Relaxed structures: I4/mmm KrF2(112) on Pm-3m BaSnO3(110)

1 cell of KrF2(112) on 1 of BaSnO3(110), with [11-1] along [001]; the film is strained by +2.7% and −4.3% in the plane and +2.1% along its normal. The learned potential PET-MAD placed the film on the substrate, for up to three pairs of terminations. DFT then relaxed up to 6 Å on each side of the interface, with the rest of the substrate held and the rest of the film rigid, and the same atoms of each slab alone.

The strained slab of I4/mmm KrF2(112) alone (18 F and 9 Kr atoms), relaxed in r2SCAN+rVV10:
27
Lattice="4.1233 0 0 0 5.8312 0 0 0 34.56" pbc="T T F"
F 1.499 3.67 6.903
Kr 2.851 3.682 8.218
F 3.658 0.772 9.221
F 0.094 3.691 9.553
Kr 0.878 0.774 10.569
F 1.884 3.69 11.486
F 2.229 0.777 11.905
Kr 3.209 3.688 12.851
F 4.068 0.772 13.785
F 0.411 3.687 14.218
Kr 1.345 0.771 15.091
F 2.278 3.688 15.965
F 2.745 0.771 16.397
Kr 3.678 3.687 17.27
F 0.488 0.772 18.144
F 0.955 3.687 18.576
Kr 1.888 0.771 19.449
F 2.821 3.688 20.323
F 3.288 0.771 20.755
Kr 4.082 3.71 21.75
F 1.048 0.804 22.69
F 1.231 3.729 23.173
Kr 2.327 0.855 24.093
F 3.128 3.809 25.139
F 3.61 0.904 25.518
Kr 0.353 3.792 26.49
F 1.692 3.772 27.826
